Relaxed crystal structures

CuTiO2 (C2/m), relaxed in r2SCAN+U:
{"group": "C2/m", "cell": {"a": 5.411, "b": 3.139, "c": 5.974, "beta": 108.9}, "sites": [["Cu", "2a", 0, 0, 0], ["Ti", "2d", 0, 0.5, 0.5], ["O", "4i", 0.1096, 0, 0.3239]]}

CuTiO2 (Pmma), relaxed in r2SCAN+U:
{"group": "Pmma", "cell": {"a": 3.691, "b": 3.779, "c": 27.097}, "sites": [["Ti", "2e", 0.25, 0, 0.046], ["Ti", "2f", 0.25, 0.5, 0.1347], ["Ti", "2f", 0.75, 0.5, 0.2268], ["Ti", "2e", 0.75, 0, 0.3147], ["O", "2e", 0.75, 0, 0.0288], ["O", "2f", 0.25, 0.5, 0.0617], ["O", "2e", 0.25, 0, 0.1192], ["O", "2f", 0.75, 0.5, 0.1521], ["O", "2f", 0.25, 0.5, 0.2098], ["O", "2e", 0.75, 0, 0.2428], ["O", "2f", 0.75, 0.5, 0.2999], ["O", "2e", 0.25, 0, 0.3329], ["Cu", "2e", 0.25, 0, 0.4056], ["Cu", "2f", 0.75, 0.5, 0.4103], ["Cu", "2e", 0.75, 0, 0.4684], ["Cu", "2f", 0.25, 0.5, 0.469]]}

CuTiO2 (C2/m), relaxed in r2SCAN+U:
{"group": "C2/m", "cell": {"a": 10.291, "b": 3.752, "c": 29.151, "beta": 86.4}, "sites": [["Ti", "4i", 0.1949, 0, 0.0754], ["Ti", "4i", 0.9192, 0, 0.0458], ["Ti", "4i", 0.309, 0, 0.1962], ["Ti", "4i", 0.0341, 0, 0.1675], ["Ti", "4i", 0.4194, 0, 0.3181], ["Ti", "4i", 0.1509, 0, 0.29], ["O", "4i", 0.3804, 0, 0.0507], ["O", "4i", 0.7343, 0, 0.0711], ["O", "4i", 0.0133, 0, 0.1015], ["O", "4i", 0.1016, 0, 0.0204], ["O", "4i", 0.4955, 0, 0.1725], ["O", "4i", 0.8494, 0, 0.1931], ["O", "4i", 0.1294, 0, 0.2235], ["O", "4i", 0.2169, 0, 0.1421], ["O", "4i", 0.6067, 0, 0.2939], ["O", "4i", -0.0343, 0, 0.3249], ["O", "4i", 0.2473, 0, 0.3436], ["O", "4i", 0.3354, 0, 0.2638], ["Cu", "4i", 0.2673, 0, 0.4088], ["Cu", "4i", 0.596, 0, 0.4112], ["Cu", "4i", 0.9392, 0, 0.4057], ["Cu", "4i", 0.4208, 0, 0.4688], ["Cu", "4i", 0.7575, 0, 0.4688], ["Cu", "4i", 0.0885, 0, 0.4694]]}

CuTiO2 (P-1), relaxed in r2SCAN+U:
{"group": "P-1", "cell": {"a": 5.901, "b": 6.466, "c": 19.256, "alpha": 92.28, "beta": 94.27, "gamma": 90.17}, "sites": [["Cu", "2i", 0.0787, 0.4438, 0.3849], ["Cu", "2i", 0.1089, 0.6635, 0.5145], ["Cu", "2i", 0.1414, 0.0468, 0.4595], ["Cu", "2i", 0.1626, 0.2318, 0.5775], ["Cu", "2i", 0.3491, 0.3755, 0.4816], ["Cu", "2i", 0.3717, 0.7387, 0.4243], ["Cu", "2i", 0.3868, 0.5714, 0.61], ["Cu", "2i", 0.416, 0.9168, 0.5479], ["Ti", "2i", 0.0203, 0.2549, 0.0793], ["Ti", "2i", 0.0663, 0.7762, 0.2637], ["Ti", "2i", 0.1914, 0.7319, 0.7535], ["Ti", "2i", 0.2268, 0.2457, 0.9059], ["Ti", "2i", 0.2731, 0.7553, 0.0934], ["Ti", "2i", 0.3144, 0.2688, 0.247], ["Ti", "2i", 0.4337, 0.2277, 0.736], ["Ti", "2i", 0.4821, 0.7451, 0.9213], ["O", "2i", 0.0203, 0.5601, 0.0825], ["O", "2i", 0.0219, 0.9531, 0.0906], ["O", "2i", 0.0542, 0.0746, 0.2578], ["O", "2i", 0.0601, 0.4607, 0.2784], ["O", "2i", 0.1685, 0.2055, 0.6756], ["O", "2i", 0.2033, 0.2588, 0.8086], ["O", "2i", 0.2143, 0.7233, 0.8487], ["O", "2i", 0.2455, 0.759, 0.9826], ["O", "2i", 0.2534, 0.2409, 0.0172], ["O", "2i", 0.2867, 0.2745, 0.1502], ["O", "2i", 0.2985, 0.7457, 0.1915], ["O", "2i", 0.33, 0.7901, 0.3245], ["O", "2i", 0.4209, 0.5394, 0.7198], ["O", "2i", 0.4254, 0.9274, 0.7403], ["O", "2i", 0.477, 0.0469, 0.9097], ["O", "2i", 0.4805, 0.4399, 0.9178]]}

CuTiO2 (Pmma), relaxed in r2SCAN+U:
{"group": "Pmma", "cell": {"a": 3.739, "b": 3.778, "c": 65.734}, "sites": [["Ti", "2e", 0.25, 0, 0.0186], ["Ti", "2f", 0.25, 0.5, 0.0552], ["Ti", "2f", 0.75, 0.5, 0.0924], ["Ti", "2e", 0.75, 0, 0.129], ["Ti", "2e", 0.25, 0, 0.1662], ["Ti", "2f", 0.25, 0.5, 0.2028], ["Ti", "2f", 0.75, 0.5, 0.24], ["Ti", "2e", 0.75, 0, 0.2765], ["Ti", "2e", 0.25, 0, 0.3137], ["Ti", "2f", 0.25, 0.5, 0.3499], ["O", "2e", 0.75, 0, 0.0119], ["O", "2f", 0.25, 0.5, 0.025], ["O", "2e", 0.25, 0, 0.0488], ["O", "2f", 0.75, 0.5, 0.0619], ["O", "2f", 0.25, 0.5, 0.0857], ["O", "2e", 0.75, 0, 0.0988], ["O", "2f", 0.75, 0.5, 0.1226], ["O", "2e", 0.25, 0, 0.1357], ["O", "2e", 0.75, 0, 0.1596], ["O", "2f", 0.25, 0.5, 0.1726], ["O", "2e", 0.25, 0, 0.1964], ["O", "2f", 0.75, 0.5, 0.2095], ["O", "2f", 0.25, 0.5, 0.2334], ["O", "2e", 0.75, 0, 0.2465], ["O", "2f", 0.75, 0.5, 0.2703], ["O", "2e", 0.25, 0, 0.2834], ["O", "2e", 0.75, 0, 0.3072], ["O", "2f", 0.25, 0.5, 0.3203], ["O", "2e", 0.25, 0, 0.344], ["O", "2f", 0.75, 0.5, 0.3569], ["Cu", "2f", 0.75, 0.5, 0.3865], ["Cu", "2e", 0.25, 0, 0.3886], ["Cu", "2f", 0.25, 0.5, 0.4121], ["Cu", "2e", 0.75, 0, 0.4125], ["Cu", "2f", 0.75, 0.5, 0.4375], ["Cu", "2e", 0.25, 0, 0.4377], ["Cu", "2f", 0.25, 0.5, 0.4624], ["Cu", "2e", 0.75, 0, 0.4625], ["Cu", "2f", 0.75, 0.5, 0.4874], ["Cu", "2e", 0.25, 0, 0.4875]]}

CuTiO2 (Pmm2), relaxed in r2SCAN+U:
{"group": "Pmm2", "cell": {"a": 3.74, "b": 3.779, "c": 26.805}, "sites": [["Ti", "1a", 0, 0, 0.0472], ["Ti", "1b", 0, 0.5, 0.137], ["Ti", "1d", 0.5, 0.5, 0.2283], ["Ti", "1c", 0.5, 0, 0.3169], ["Ti", "1c", 0.5, 0, 0.9559], ["Ti", "1d", 0.5, 0.5, 0.8662], ["Ti", "1b", 0, 0.5, 0.7752], ["Ti", "1a", 0, 0, 0.6849], ["O", "1c", 0.5, 0, 0.0295], ["O", "1b", 0, 0.5, 0.0615], ["O", "1a", 0, 0, 0.12], ["O", "1d", 0.5, 0.5, 0.1519], ["O", "1b", 0, 0.5, 0.2104], ["O", "1c", 0.5, 0, 0.2424], ["O", "1d", 0.5, 0.5, 0.3009], ["O", "1a", 0, 0, 0.3312], ["O", "1c", 0.5, 0, 0.3963], ["O", "1a", 0, 0, 0.9708], ["O", "1d", 0.5, 0.5, 0.9389], ["O", "1c", 0.5, 0, 0.8805], ["O", "1b", 0, 0.5, 0.8485], ["O", "1d", 0.5, 0.5, 0.7898], ["O", "1a", 0, 0, 0.7585], ["O", "1b", 0, 0.5, 0.6979], ["Cu", "1a", 0, 0, 0.4126], ["Cu", "1d", 0.5, 0.5, 0.4284], ["Cu", "1c", 0.5, 0, 0.4889], ["Cu", "1b", 0, 0.5, 0.488], ["Cu", "1a", 0, 0, 0.5503], ["Cu", "1d", 0.5, 0.5, 0.5489], ["Cu", "1c", 0.5, 0, 0.6105], ["Cu", "1b", 0, 0.5, 0.6099]]}

CuTiO2 (P-1), relaxed in r2SCAN+U:
{"group": "P-1", "cell": {"a": 9.952, "b": 9.738, "c": 5.929, "alpha": 87.29, "beta": 90.38, "gamma": 91.84}, "sites": [["Cu", "2i", 0.3551, 0.6933, 0.6043], ["Cu", "2i", 0.3744, 0.6791, 0.0802], ["Cu", "2i", 0.3964, 0.4979, 0.4009], ["Cu", "2i", 0.4196, 0.4893, 0.8506], ["Cu", "2i", 0.4294, 0.3005, 0.1815], ["Cu", "2i", 0.4365, 0.29, 0.6374], ["Ti", "1d", 0.5, 0, 0], ["Ti", "1f", 0.5, 0, 0.5], ["Ti", "2i", 0.0093, 0.503, 0.7495], ["Ti", "2i", 0.0265, 0.2332, 0.0115], ["Ti", "2i", 0.0306, 0.2308, 0.5088], ["Ti", "2i", 0.2267, 0.9826, 0.7601], ["Ti", "2i", 0.2293, 0.9789, 0.2499], ["O", "2i", 0.0784, 0.8498, 0.7429], ["O", "2i", 0.078, 0.852, 0.2417], ["O", "2i", 0.0891, 0.5984, 0.9992], ["O", "2i", 0.0894, 0.599, 0.4979], ["O", "2i", 0.1101, 0.3359, 0.253], ["O", "2i", 0.1119, 0.3341, 0.7513], ["O", "2i", 0.1574, 0.0929, 0.4904], ["O", "2i", 0.1588, 0.0977, 0.0065], ["O", "2i", 0.3218, 0.886, 0.5077], ["O", "2i", 0.3313, 0.881, 0.0211], ["O", "2i", 0.4068, 0.0974, 0.2317], ["O", "2i", 0.4075, 0.0945, 0.7464]]}

CuTiO2 (Cmcm), relaxed in r2SCAN+U:
{"group": "Cmcm", "cell": {"a": 3.765, "b": 54.334, "c": 3.694}, "sites": [["Ti", "4c", 0, 0.0229, 0.25], ["Ti", "4c", 0, 0.5673, 0.25], ["Ti", "4c", 0, 0.6131, 0.75], ["Ti", "4c", 0, 0.1576, 0.75], ["O", "4c", 0, 0.0144, 0.75], ["O", "4c", 0, 0.5309, 0.25], ["O", "4c", 0, 0.0595, 0.25], ["O", "4c", 0, 0.5761, 0.75], ["O", "4c", 0, 0.6049, 0.25], ["O", "4c", 0, 0.1219, 0.75], ["O", "4c", 0, 0.6499, 0.75], ["O", "4c", 0, 0.1679, 0.25], ["Cu", "4c", 0, 0.6903, 0.25], ["Cu", "4c", 0, 0.2194, 0.25], ["Cu", "4c", 0, 0.7196, 0.75], ["Cu", "4c", 0, 0.2505, 0.75]]}

CuTiO2 (Imma), relaxed in r2SCAN+U:
{"group": "Imma", "cell": {"a": 3.719, "b": 3.773, "c": 80.054}, "sites": [["Cu", "4e", 0, 0.25, 0.0101], ["Cu", "4e", 0, 0.25, 0.0508], ["Cu", "4e", 0, 0.25, 0.4691], ["Cu", "4e", 0, 0.25, 0.5104], ["Cu", "4e", 0, 0.25, 0.5527], ["Cu", "4e", 0, 0.25, 0.9686], ["Ti", "4e", 0, 0.25, 0.1128], ["Ti", "4e", 0, 0.25, 0.2346], ["Ti", "4e", 0, 0.25, 0.3564], ["Ti", "4e", 0, 0.25, 0.6737], ["Ti", "4e", 0, 0.25, 0.7955], ["Ti", "4e", 0, 0.25, 0.917], ["O", "4e", 0, 0.25, 0.088], ["O", "4e", 0, 0.25, 0.1379], ["O", "4e", 0, 0.25, 0.2098], ["O", "4e", 0, 0.25, 0.2598], ["O", "4e", 0, 0.25, 0.3316], ["O", "4e", 0, 0.25, 0.3816], ["O", "4e", 0, 0.25, 0.577], ["O", "4e", 0, 0.25, 0.6489], ["O", "4e", 0, 0.25, 0.6988], ["O", "4e", 0, 0.25, 0.7707], ["O", "4e", 0, 0.25, 0.8207], ["O", "4e", 0, 0.25, 0.8926]]}
